Relaxed structures from a DFT study of interstitial H in amorphous In-Ga oxide (In:Ga = 2:1)

They can include metastable forms and reference structures, such as a clean host or a free molecule. Learned potentials proposed many of the starting structures, and made any amorphous part.

A periodic cell (Ga24HIn48O108, charge +1), relaxed in HSE06:
181
Lattice="13.1881 0 0 0 13.1881 0 0 0 13.1881" pbc="T T T"
O 2.938 11.889 0.107
In 2.503 0.804 0.168
In 8.345 1.005 0.239
O 7.458 7.417 0.33
O 11.902 10.624 0.381
In 0.694 11.232 0.437
O 10.254 12.92 0.522
O 10.527 8.204 0.565
Ga 4.589 11.211 0.712
O 2.434 6.937 0.778
O 3.76 3.643 0.941
Ga 8.778 8.534 0.947
O 8.192 10.279 0.939
Ga 0.603 7.019 1
O 0.708 0.25 1.145
In 11.896 0.948 1.055
In 10.025 4.067 1.087
O 11.885 3.054 1.25
O 6.372 1.999 1.353
Ga 0.233 4.027 1.392
O 7.527 4.839 1.443
O 0.351 8.746 1.593
Ga 11.718 9.283 1.64
O 9.03 2.415 1.84
O 5.601 8.428 1.885
O 7.814 13.034 1.927
O 3.533 0.84 2.04
O 12.948 5.764 2.063
In 9.474 11.848 2.196
Ga 7.109 3.32 2.437
In 6.796 6.649 2.4
In 3.599 7.619 2.439
O 5.299 11.434 2.362
In 5.841 0.29 2.509
O 4.753 5.972 2.586
O 0.738 11.274 2.63
O 8.29 8.239 2.746
O 1.348 3.601 2.758
O 10.077 5.263 2.802
O 3.07 9.544 2.849
In 6.786 9.973 2.843
In 3.374 2.883 2.924
O 10.926 10.486 2.943
O 11.001 0.231 2.986
In 1.946 13.03 3.142
O 11.559 8.045 3.178
O 5.41 3.439 3.444
Ga 11.498 6.224 3.423
In 1.07 9.32 3.522
In 9.697 1.758 3.7
O 1.918 7.277 3.929
O 8.446 10.768 3.866
O 7.944 3.101 4.143
In 1.327 5.225 4.093
In 9.819 8.824 4.053
In 12.185 11.941 4.054
Ga 4.986 5.225 4.298
O 6.967 5.81 4.266
Ga 3.882 10.268 4.318
O 0.391 0.195 4.501
O 5.727 0.649 4.506
O 2.675 1.483 4.514
O 3.176 11.916 4.513
O 3.182 4.427 4.574
In 8.915 4.992 4.64
O 10.637 3.308 4.74
O 5.604 9.787 4.692
O 12.61 5.581 4.768
O 9.97 6.803 5.021
O 8.861 0.454 5.088
O 0.083 10.295 5.114
In 6.182 2.547 5.265
O 4.629 6.834 5.385
In 4.067 0.194 5.713
O 2.779 9.536 5.67
Ga 1.209 1.233 5.785
In 8.984 11.581 5.758
O 11.066 11.829 5.904
O 5.429 4.378 6.039
In 2.785 7.471 5.987
O 9.816 9.401 6.041
Ga 11.355 2.924 6.332
Ga 6.291 9.566 6.374
In 1.547 11.082 6.479
In 3.368 3.802 6.643
O 1.647 5.761 6.616
O 7.195 8.039 6.64
Ga 8.814 1.23 6.718
O 4.525 2.011 6.686
In 6.2 6.198 6.673
In 12.746 6.214 6.711
In 11.785 9.92 6.723
O 7.195 11.125 6.735
O 12.433 1.439 6.751
O 1.546 2.754 6.795
O 8.24 5.379 6.777
O 2.133 13.076 6.821
In 9.252 7.466 6.902
O 7.252 2.106 7.071
O 12.929 8.218 7.192
O 9.836 2.626 7.311
O 12.142 4.165 7.522
O 4.808 12.459 7.562
O 9.348 12.979 7.7
O 12.95 11.392 7.816
O 10.956 6.636 7.937
In 11.537 12.968 7.942
O 3.009 7.689 8.052
In 8.31 3.807 8.154
O 5.421 9.657 8.217
Ga 6.315 11.578 8.334
In 5.609 1.718 8.419
In 0.248 2.622 8.409
O 2.373 10.646 8.413
O 3.77 4.647 8.516
Ga 3.55 9.27 8.746
O 11.007 9.463 8.671
In 2.168 5.901 8.798
O 5.892 6.45 8.77
In 3.087 12.691 8.822
O 8.735 8.2 8.912
Ga 11.361 5.105 9.025
Ga 12.128 7.953 9.004
O 13.15 6.111 9.192
O 6.537 0.034 9.388
O 6.609 3.378 9.389
In 6.723 8.198 9.399
O 12.186 1.29 9.49
O 3.867 1.379 9.541
O 9.504 4.954 9.451
O 7.818 10.928 9.486
Ga 9.601 10.127 9.623
O 1.259 12.884 9.729
In 8.678 13.03 9.733
O 8.958 1.993 9.849
O 1.48 3.55 9.789
In 0.45 10.942 9.803
O 10.547 11.942 9.796
Ga 9.25 6.736 9.977
O 0.191 8.908 9.977
In 5.259 5.017 10.165
O 11.846 4.069 10.494
O 3.409 8.954 10.548
O 4.114 11.677 10.498
O 10.916 7.209 10.599
Ga 2.843 2.464 10.676
O 7.699 6.751 10.888
Ga 0.102 0.577 10.978
In 10.731 2.392 10.95
Ga 7.688 2.787 11.014
O 2.116 6.176 10.963
H 5.569 9.83 11.027
In 0.424 4.881 11.151
O 6.332 9.269 11.235
In 5.357 0.015 11.251
O 3.917 3.842 11.335
In 1.504 8.105 11.318
O 9.53 10.005 11.489
O 12.874 11.998 11.55
O 1.51 1.612 11.698
Ga 3.253 10.51 11.665
O 6.649 4.153 11.828
O 8.634 12.714 11.792
O 6.75 1.486 11.911
O 1.499 10.05 12.048
In 10.822 11.703 12.031
O 11.911 1.236 12.136
O 4.885 6.276 12.111
In 7.703 10.875 12.109
O 4.098 1.316 12.215
O 9.166 2.846 12.361
Ga 11.109 7.03 12.417
O 12.974 6.95 12.499
In 7.865 5.59 12.605
O 9.989 5.595 12.835
O 5.944 11.857 12.751
In 5.276 2.87 12.941
In 3.171 5.233 12.881
In 5.489 8.042 12.878
O 1.113 4.452 13.033
O 4.225 9.644 13.034

A periodic cell (Ga24HIn48O108, charge -1), relaxed in r2SCAN:
181
Lattice="13.1881 0 0 0 13.1881 0 0 0 13.1881" pbc="T T T"
In 2.532 0.828 0.127
In 8.243 0.985 0.247
O 5.388 12.459 0.318
O 10.126 12.934 0.3
O 7.561 7.435 0.368
H 6.444 10.094 0.367
O 11.919 10.614 0.409
In 0.71 11.219 0.409
O 10.674 8.101 0.629
O 2.66 11.929 0.554
O 2.43 6.989 0.711
O 3.756 3.653 0.897
In 11.833 0.967 0.99
Ga 0.607 7.039 0.978
O 8.704 10.237 1.018
Ga 4.276 11.122 0.986
In 10.014 4.068 1.058
Ga 8.931 8.429 1.064
O 0.66 0.402 1.173
O 6.393 2.013 1.289
O 11.877 3.08 1.259
Ga 0.237 4.042 1.391
O 7.557 4.819 1.429
O 0.396 8.779 1.57
Ga 11.765 9.288 1.701
O 9.051 2.384 1.802
O 5.594 8.37 1.905
O 3.498 0.946 2.018
O 12.879 5.791 1.977
O 7.816 13.002 1.973
In 9.512 11.837 2.16
In 5.735 0.194 2.288
Ga 7.105 3.297 2.409
In 6.773 6.619 2.37
In 3.598 7.609 2.398
O 4.718 5.92 2.584
O 5.129 11.262 2.648
O 3.051 9.575 2.711
O 0.642 11.301 2.661
O 1.356 3.665 2.771
O 10.063 5.297 2.776
O 8.304 8.18 2.818
O 10.959 0.204 2.885
In 3.386 2.916 2.905
In 6.804 9.918 2.861
O 10.971 10.489 2.998
In 1.859 13.102 3.05
O 11.617 8.062 3.236
O 5.437 3.438 3.418
Ga 11.525 6.227 3.361
In 1.113 9.368 3.553
In 9.671 1.732 3.683
O 1.922 7.264 3.871
O 8.463 10.729 3.891
O 7.965 3.091 4.109
In 9.842 8.853 4.096
Ga 3.959 10.377 4.124
In 12.193 11.961 4.059
In 1.365 5.202 4.21
O 6.976 5.799 4.247
O 5.676 0.616 4.342
Ga 5.028 5.2 4.305
O 0.325 0.303 4.457
O 2.655 1.506 4.498
O 3.034 11.917 4.497
O 3.237 4.391 4.596
In 8.93 5.007 4.621
O 10.623 3.296 4.735
O 12.582 5.54 4.724
O 5.565 9.646 4.673
O 10.01 6.816 5.045
O 8.88 0.454 5.121
In 6.218 2.462 5.208
O 0.086 10.325 5.156
O 4.635 6.788 5.394
O 2.757 9.545 5.495
In 4.051 0.187 5.629
Ga 1.2 1.264 5.766
In 8.989 11.569 5.786
In 2.79 7.5 5.918
O 11.085 11.876 5.926
O 5.52 4.337 6.037
O 9.838 9.433 6.098
Ga 11.369 2.927 6.322
Ga 6.281 9.548 6.334
In 1.619 11.115 6.433
O 1.597 5.787 6.516
O 4.595 1.968 6.619
In 3.452 3.749 6.649
O 7.227 8.036 6.564
O 7.123 11.165 6.627
In 6.201 6.203 6.696
In 12.688 6.25 6.651
Ga 8.857 1.196 6.774
O 12.461 1.46 6.757
O 1.559 2.81 6.756
O 8.266 5.39 6.761
In 11.821 9.969 6.759
O 2.118 13.123 6.819
In 9.248 7.479 6.91
O 7.283 2.081 7.061
O 12.932 8.23 7.203
O 9.885 2.601 7.361
O 12.154 4.189 7.493
O 4.773 12.441 7.5
O 9.358 12.931 7.749
O 10.949 6.645 7.95
O 12.982 11.422 7.877
O 2.95 7.689 7.981
In 11.547 12.982 7.984
In 8.309 3.804 8.105
O 5.402 9.663 8.118
Ga 6.286 11.571 8.27
In 5.619 1.713 8.427
In 0.289 2.642 8.402
O 2.432 10.664 8.402
O 3.835 4.722 8.454
Ga 3.586 9.24 8.655
O 11.037 9.503 8.706
In 2.151 5.867 8.753
O 5.91 6.536 8.768
In 3.131 12.75 8.832
O 8.736 8.191 8.922
Ga 11.384 5.102 9.015
Ga 12.138 7.958 9.017
O 13.157 6.12 9.19
O 3.72 1.554 9.284
O 7.85 10.869 9.284
O 6.478 0.001 9.363
O 6.628 3.408 9.361
O 9.521 4.91 9.445
O 12.214 1.297 9.483
In 6.695 8.298 9.488
Ga 9.535 10.039 9.579
O 1.52 3.63 9.748
O 1.31 12.912 9.771
In 8.575 12.923 9.814
O 8.928 1.889 9.872
In 0.576 10.938 9.855
O 10.485 12.006 9.937
Ga 9.247 6.702 9.967
O 0.194 8.899 10
In 5.308 5.11 10.181
O 3.497 8.84 10.444
O 11.876 4.055 10.471
O 10.923 7.194 10.581
O 4.192 11.773 10.57
Ga 2.894 2.466 10.667
In 10.719 2.384 10.903
O 2.169 6.181 10.938
O 7.699 6.694 10.866
Ga 0.125 0.603 10.991
Ga 7.708 2.847 10.983
In 0.45 4.895 11.157
O 6.318 9.307 11.198
O 3.938 3.906 11.295
In 1.564 8.115 11.313
O 9.553 9.94 11.447
Ga 3.487 10.37 11.493
In 5.589 13.054 11.507
O 12.917 12.02 11.599
O 1.49 1.701 11.69
O 6.642 4.197 11.796
O 1.64 10.162 11.849
O 7.835 12.515 11.807
O 6.734 1.594 11.891
O 4.059 1.332 11.998
In 10.882 11.561 12.019
O 11.94 1.301 12.113
O 4.959 6.358 12.171
O 9.166 2.871 12.332
In 7.689 10.52 12.284
Ga 11.157 7.001 12.396
O 13.026 6.958 12.443
In 7.863 5.609 12.611
O 10.013 5.588 12.792
In 5.595 8.212 12.835
In 5.248 2.868 12.875
In 3.219 5.289 12.856
O 1.139 4.477 13.046
O 4.087 9.668 13.081

A periodic cell (Ga24HIn48O108, charge -1), relaxed in HSE06:
181
Lattice="13.1881 0 0 0 13.1881 0 0 0 13.1881" pbc="T T T"
In 2.496 0.799 0.123
In 8.275 0.976 0.264
H 6.407 10.126 0.283
O 10.104 12.853 0.285
O 7.555 7.397 0.362
O 11.942 10.584 0.402
In 0.684 11.286 0.43
O 5.382 12.523 0.371
O 2.668 11.92 0.529
O 10.646 8.142 0.6
O 2.446 6.992 0.733
O 3.836 3.726 0.934
In 11.73 1.019 1.002
In 10.092 4.041 1.043
Ga 0.63 7.085 0.992
Ga 4.296 11.143 0.996
O 0.579 0.345 1.129
Ga 8.906 8.417 1.057
O 8.599 10.219 1.066
O 11.99 3.129 1.151
O 6.446 2.05 1.329
Ga 0.303 4.098 1.353
O 7.545 4.812 1.423
O 9.508 2.156 1.631
O 0.397 8.783 1.654
Ga 11.766 9.272 1.708
O 5.614 8.382 1.877
O 3.402 0.991 2.009
O 12.91 5.816 1.966
O 7.878 13.06 2.037
In 9.525 11.799 2.148
In 5.799 0.199 2.312
Ga 6.884 3.437 2.442
In 6.77 6.629 2.363
In 3.614 7.644 2.378
O 4.725 5.972 2.64
O 5.179 11.268 2.647
O 3.092 9.601 2.715
O 0.667 11.317 2.683
O 1.383 3.742 2.764
O 10.092 5.219 2.776
O 8.296 8.155 2.817
O 10.962 0.13 2.907
In 3.335 2.928 2.917
In 6.825 9.905 2.854
O 10.975 10.458 2.995
In 1.841 13.117 3.062
O 11.544 8.014 3.199
Ga 11.53 6.194 3.335
O 5.333 3.45 3.475
In 9.601 1.655 3.634
In 1.169 9.418 3.574
O 1.962 7.299 3.879
O 8.47 10.71 3.89
O 7.926 3.03 3.957
In 9.832 8.819 4.091
Ga 3.996 10.409 4.123
In 12.194 11.95 4.058
In 1.373 5.262 4.213
O 6.982 5.698 4.18
O 5.654 0.649 4.337
Ga 4.993 5.231 4.349
O 0.323 0.299 4.468
O 2.644 1.522 4.515
O 3.076 11.95 4.47
O 3.207 4.422 4.647
In 8.93 4.956 4.596
O 12.586 5.546 4.717
O 5.582 9.649 4.68
O 10.505 3.231 4.766
O 9.963 6.774 5.04
O 8.862 0.441 5.141
In 6.222 2.468 5.216
O 0.095 10.335 5.168
O 4.662 6.795 5.451
O 2.751 9.579 5.473
In 4.042 0.203 5.638
Ga 1.197 1.258 5.773
In 8.988 11.554 5.767
In 2.817 7.537 5.908
O 11.07 11.853 5.918
O 5.517 4.33 6.044
O 9.84 9.4 6.077
Ga 11.331 2.913 6.324
Ga 6.292 9.527 6.343
O 1.582 5.862 6.509
In 1.607 11.116 6.453
O 4.602 1.968 6.633
In 12.681 6.26 6.642
O 7.209 8.001 6.589
O 7.144 11.139 6.636
In 3.441 3.731 6.666
Ga 8.859 1.187 6.789
O 12.44 1.46 6.752
O 1.557 2.79 6.778
O 8.239 5.352 6.752
In 6.192 6.168 6.755
In 11.804 9.972 6.756
O 2.12 13.111 6.814
In 9.238 7.455 6.895
O 7.285 2.083 7.047
O 12.896 8.237 7.187
O 9.876 2.584 7.402
O 12.145 4.179 7.469
O 4.781 12.448 7.51
O 9.38 12.936 7.766
O 10.948 6.638 7.935
O 12.961 11.427 7.883
O 2.978 7.738 7.961
In 11.546 12.989 7.977
In 8.312 3.799 8.116
O 5.417 9.665 8.127
Ga 6.299 11.564 8.271
In 5.631 1.692 8.428
In 0.269 2.64 8.395
O 3.795 4.745 8.442
O 2.44 10.682 8.396
In 2.158 5.944 8.716
Ga 3.604 9.272 8.675
O 11.012 9.495 8.692
O 5.908 6.5 8.807
In 3.14 12.75 8.848
O 8.74 8.154 8.907
Ga 11.403 5.099 8.996
Ga 12.124 7.966 8.997
O 13.166 6.113 9.148
O 3.751 1.535 9.314
O 7.859 10.876 9.29
O 6.64 3.384 9.368
O 9.547 4.9 9.424
O 6.485 13.185 9.365
O 12.217 1.288 9.473
In 6.726 8.253 9.483
Ga 9.551 10.08 9.591
O 1.515 3.564 9.753
O 1.319 12.904 9.782
In 8.572 12.92 9.832
O 8.928 1.86 9.918
In 0.569 10.951 9.852
Ga 9.278 6.69 9.957
O 0.191 8.917 9.96
O 10.456 11.968 9.954
In 5.286 5.096 10.211
O 11.901 4.056 10.454
O 3.454 8.883 10.454
O 10.948 7.181 10.578
O 4.179 11.793 10.619
Ga 2.887 2.446 10.677
In 10.709 2.419 10.908
O 2.142 6.214 10.889
O 7.749 6.656 10.877
Ga 0.097 0.601 10.992
Ga 7.691 2.846 10.997
In 0.497 4.866 11.107
O 6.346 9.258 11.171
O 3.916 3.902 11.302
In 1.524 8.134 11.294
O 9.546 9.933 11.46
Ga 3.436 10.395 11.53
In 5.586 13.066 11.541
O 12.896 12.015 11.57
O 1.48 1.67 11.7
O 6.611 4.204 11.805
O 7.793 12.506 11.808
O 6.751 1.593 11.947
O 1.601 10.159 11.877
O 4.053 1.344 12.032
In 10.895 11.534 12.024
O 11.873 1.273 12.1
O 4.919 6.387 12.133
O 9.147 2.975 12.296
In 7.685 10.508 12.251
Ga 11.174 7.022 12.4
O 13.041 7.031 12.47
In 7.912 5.568 12.608
O 10.05 5.603 12.832
In 5.598 8.214 12.81
In 5.246 2.862 12.892
In 3.235 5.306 12.856
O 1.193 4.517 13
O 4.112 9.693 13.083

A periodic cell (Ga24HIn48O108, charge -1), relaxed in r2SCAN:
181
Lattice="13.1881 0 0 0 13.1881 0 0 0 13.1881" pbc="T T T"
In 2.532 0.82 0.177
O 7.504 7.367 0.325
O 11.88 10.593 0.338
In 8.377 1.177 0.374
In 0.69 11.055 0.39
O 5.314 12.451 0.454
O 10.526 8.21 0.58
O 2.579 11.907 0.591
O 10.214 12.898 0.566
O 2.441 6.991 0.697
O 3.737 3.598 0.912
Ga 8.763 8.549 0.939
O 8.11 10.273 0.949
Ga 0.615 7.045 0.967
In 11.883 0.968 1.092
In 10.078 4.156 1.093
Ga 4.18 11.117 1.108
O 11.897 3.099 1.198
O 0.73 0.639 1.333
O 6.436 2.07 1.324
Ga 0.257 4.035 1.393
O 7.581 4.838 1.451
O 0.372 8.8 1.528
Ga 11.707 9.293 1.652
O 5.594 8.397 1.845
O 9.138 2.485 1.854
O 12.888 5.797 1.97
O 7.827 13.11 1.995
O 3.535 0.927 2.062
In 9.396 11.806 2.178
In 5.738 0.222 2.32
In 6.803 6.636 2.368
In 3.605 7.622 2.389
Ga 7.092 3.362 2.463
O 4.742 5.948 2.579
O 0.597 11.308 2.622
O 3.06 9.615 2.662
O 5.12 11.258 2.729
O 1.359 3.681 2.782
O 10.067 5.339 2.812
O 8.301 8.213 2.753
In 3.374 2.9 2.927
In 6.773 9.915 2.874
O 10.874 10.468 2.925
O 11.012 0.241 2.998
In 1.842 13.109 3.08
O 11.619 8.072 3.199
O 5.428 3.461 3.438
Ga 11.547 6.243 3.362
In 1.104 9.37 3.517
In 9.714 1.753 3.7
O 1.936 7.283 3.837
O 8.425 10.737 3.887
In 12.164 11.93 4.034
O 7.974 3.106 4.146
In 9.821 8.81 4.07
Ga 3.959 10.373 4.143
In 1.377 5.225 4.197
O 6.985 5.809 4.25
Ga 5.02 5.222 4.309
O 5.671 0.634 4.371
O 2.63 1.514 4.513
O 3.028 11.911 4.52
O 0.383 0.144 4.591
O 3.234 4.402 4.593
O 10.701 3.323 4.695
In 8.94 5.01 4.667
O 12.602 5.564 4.72
O 5.551 9.61 4.712
O 8.813 0.435 5.027
O 10.005 6.824 5.07
O 0.055 10.278 5.103
In 6.199 2.485 5.231
O 4.633 6.797 5.4
O 2.72 9.537 5.45
In 4.051 0.19 5.644
Ga 1.209 1.249 5.806
In 8.985 11.569 5.764
In 2.788 7.51 5.922
O 11.079 11.836 5.9
O 5.492 4.348 6.04
O 9.819 9.421 6.063
Ga 11.399 2.934 6.301
Ga 6.285 9.537 6.37
In 1.593 11.131 6.381
O 1.611 5.788 6.514
Ga 8.828 1.256 6.632
O 4.569 1.978 6.626
O 7.22 8.021 6.606
In 3.428 3.754 6.652
In 6.21 6.184 6.704
In 12.696 6.233 6.655
In 11.818 9.915 6.713
O 7.147 11.142 6.665
O 12.466 1.449 6.76
O 1.544 2.805 6.782
O 8.26 5.363 6.799
O 2.158 13.117 6.842
In 9.252 7.485 6.945
O 7.258 2.073 7.068
O 9.854 2.639 7.233
O 12.965 8.207 7.194
O 12.169 4.174 7.499
O 4.821 12.491 7.547
O 9.387 12.996 7.586
O 13.02 11.365 7.782
O 10.97 6.631 7.944
In 11.598 12.946 7.913
O 2.963 7.698 7.985
In 8.313 3.761 8.176
O 5.428 9.667 8.174
Ga 6.318 11.584 8.305
In 5.588 1.649 8.427
In 0.277 2.614 8.432
O 2.439 10.651 8.375
O 3.788 4.685 8.478
O 11.027 9.431 8.649
Ga 3.597 9.244 8.679
In 2.15 5.882 8.753
O 5.846 6.482 8.769
In 3.107 12.727 8.835
Ga 11.383 5.076 9.013
Ga 12.146 7.935 9.009
O 8.72 8.184 8.95
O 13.154 6.106 9.208
O 3.692 1.519 9.3
O 7.909 10.951 9.345
O 6.56 0.013 9.39
O 6.558 3.356 9.384
O 9.545 4.932 9.435
O 12.171 1.298 9.501
In 6.689 8.196 9.495
In 8.697 13.054 9.541
Ga 9.645 10.148 9.591
O 8.933 2.092 9.749
O 10.611 11.951 9.685
O 1.231 12.918 9.681
O 1.496 3.583 9.788
In 0.54 10.928 9.786
Ga 9.254 6.7 9.978
O 0.209 8.896 9.98
In 5.271 5.023 10.175
O 11.863 4.035 10.489
O 3.518 8.813 10.466
O 10.911 7.245 10.593
O 4.104 11.763 10.571
Ga 2.863 2.421 10.676
O 7.682 6.563 10.838
In 10.7 2.366 10.949
O 2.155 6.153 10.934
Ga 0.105 0.567 10.981
Ga 7.663 2.755 10.996
In 0.432 4.881 11.153
O 3.91 3.835 11.321
In 1.552 8.078 11.298
O 6.377 9.143 11.262
O 9.532 10.148 11.465
Ga 3.49 10.34 11.52
O 9.087 0.035 11.589
O 12.941 11.968 11.569
In 5.556 12.921 11.606
O 1.48 1.626 11.707
O 6.609 4.089 11.839
O 1.674 10.068 11.919
In 7.504 10.742 11.934
H 8.278 12.729 11.859
O 4.076 1.263 12.025
O 6.83 1.41 11.963
In 10.863 11.784 12.009
O 11.857 1.14 12.135
O 4.913 6.263 12.132
O 9.15 2.947 12.34
Ga 11.126 7.071 12.407
O 12.996 6.986 12.456
In 7.88 5.515 12.599
O 10.029 5.627 12.804
In 5.544 8.078 12.821
In 5.244 2.789 12.901
In 3.199 5.229 12.865
O 1.136 4.483 13.041
O 4.301 9.764 13.062

A periodic cell (Ga24HIn48O108, charge -1), relaxed in HSE06:
181
Lattice="13.1881 0 0 0 13.1881 0 0 0 13.1881" pbc="T T T"
In 2.495 0.755 0.139
O 7.506 7.313 0.328
O 11.938 10.509 0.295
In 8.377 1.208 0.351
In 0.639 11.253 0.426
O 2.628 11.866 0.541
O 5.294 12.532 0.522
O 10.263 12.79 0.536
O 10.507 8.22 0.563
O 2.461 6.992 0.733
Ga 8.745 8.531 0.923
O 8.091 10.252 0.942
O 3.826 3.682 0.951
Ga 0.639 7.091 0.997
In 11.774 1.017 1.073
O 12.035 3.133 1.137
In 10.187 4.129 1.103
Ga 4.219 11.123 1.129
O 0.591 0.342 1.157
O 6.477 2.097 1.34
Ga 0.333 4.106 1.369
O 7.595 4.809 1.445
O 9.591 2.26 1.681
O 0.381 8.785 1.65
Ga 11.727 9.271 1.653
O 5.606 8.385 1.826
O 3.37 0.982 2.027
O 12.923 5.82 1.98
O 7.902 13.158 2.004
In 9.428 11.782 2.162
In 5.83 0.214 2.347
In 6.809 6.627 2.355
In 3.621 7.639 2.39
Ga 6.901 3.47 2.479
O 4.757 5.981 2.635
O 8.286 8.202 2.747
O 3.114 9.628 2.678
O 0.635 11.307 2.675
O 5.181 11.257 2.735
O 1.392 3.745 2.785
O 10.107 5.263 2.823
In 3.335 2.911 2.937
In 6.79 9.886 2.875
O 10.898 10.444 2.916
O 10.976 0.166 3.007
In 1.824 13.108 3.075
O 11.55 8.027 3.174
Ga 11.555 6.218 3.364
O 5.338 3.454 3.486
In 1.164 9.415 3.552
In 9.647 1.676 3.657
O 1.986 7.306 3.866
O 8.437 10.735 3.862
O 7.945 3.039 3.992
In 12.173 11.933 4.041
In 9.815 8.786 4.053
In 1.39 5.273 4.22
O 6.997 5.696 4.177
Ga 3.995 10.402 4.153
O 5.648 0.658 4.354
Ga 4.999 5.239 4.352
O 0.34 0.245 4.506
O 2.641 1.521 4.53
O 3.064 11.94 4.487
O 3.215 4.426 4.647
In 8.942 4.951 4.644
O 10.583 3.255 4.729
O 12.612 5.57 4.735
O 5.565 9.61 4.726
O 8.787 0.42 5.059
O 9.955 6.786 5.052
O 0.074 10.305 5.135
In 6.211 2.479 5.233
O 2.726 9.567 5.447
O 4.673 6.792 5.458
In 4.035 0.198 5.649
In 8.986 11.552 5.741
Ga 1.201 1.245 5.787
In 2.837 7.543 5.92
O 11.069 11.827 5.896
O 5.5 4.332 6.048
O 9.821 9.398 6.031
Ga 11.373 2.914 6.303
Ga 6.296 9.506 6.386
In 1.584 11.102 6.443
O 1.61 5.868 6.516
O 4.585 1.969 6.633
O 7.21 7.975 6.591
Ga 8.838 1.234 6.661
O 12.459 1.442 6.747
In 3.429 3.731 6.671
In 12.708 6.255 6.666
In 11.795 9.936 6.717
O 7.168 11.11 6.664
O 1.55 2.787 6.781
O 8.242 5.309 6.782
In 6.212 6.142 6.766
O 2.13 13.095 6.821
In 9.244 7.462 6.916
O 7.27 2.08 7.049
O 12.92 8.234 7.191
O 9.866 2.602 7.285
O 12.169 4.163 7.474
O 4.804 12.472 7.544
O 9.407 12.986 7.617
O 12.988 11.373 7.823
O 10.966 6.63 7.929
In 11.595 12.96 7.937
O 3 7.755 7.974
In 8.325 3.744 8.181
O 5.45 9.661 8.192
Ga 6.331 11.584 8.287
In 5.6 1.639 8.425
In 0.273 2.611 8.405
O 2.442 10.669 8.393
O 3.751 4.716 8.466
O 10.968 9.434 8.633
In 2.163 5.974 8.724
Ga 3.619 9.282 8.72
O 5.851 6.45 8.811
O 8.705 8.101 8.912
In 3.104 12.732 8.852
Ga 11.413 5.082 8.987
Ga 12.117 7.959 8.995
O 13.167 6.113 9.143
O 6.586 0.016 9.337
O 3.713 1.51 9.307
O 7.912 10.957 9.345
O 6.554 3.352 9.376
O 9.579 4.905 9.41
O 12.169 1.315 9.478
In 6.72 8.144 9.518
Ga 9.643 10.198 9.596
In 8.7 13.067 9.572
O 10.589 11.966 9.73
O 1.235 12.93 9.709
O 8.914 2.088 9.768
O 1.49 3.518 9.784
In 0.532 10.962 9.831
Ga 9.284 6.669 9.962
O 0.172 8.933 9.961
In 5.241 5.005 10.197
O 11.885 4.071 10.483
O 3.463 8.864 10.497
O 10.929 7.229 10.593
O 4.066 11.788 10.616
Ga 2.858 2.398 10.681
In 10.666 2.448 10.936
O 2.112 6.209 10.888
O 7.745 6.519 10.865
Ga 0.054 0.613 10.986
Ga 7.614 2.764 10.99
In 0.492 4.846 11.106
O 3.875 3.836 11.325
In 1.486 8.123 11.299
O 6.419 9.09 11.264
O 9.498 10.144 11.461
O 9.013 0.049 11.641
Ga 3.423 10.378 11.578
O 12.887 12.024 11.56
O 1.467 1.619 11.72
In 5.544 12.899 11.654
O 6.561 4.105 11.841
O 1.611 10.109 11.939
In 7.474 10.736 11.907
H 8.189 12.762 11.863
O 4.059 1.264 12.038
O 6.79 1.425 11.972
In 10.85 11.715 12.024
O 11.801 1.236 12.113
O 4.865 6.303 12.088
O 9.082 3.03 12.299
Ga 11.145 7.078 12.413
O 13.012 7.065 12.497
In 7.943 5.449 12.602
O 10.085 5.611 12.843
In 5.553 8.072 12.818
In 5.224 2.779 12.907
In 3.22 5.253 12.872
O 1.19 4.53 13.005
O 4.361 9.803 13.051
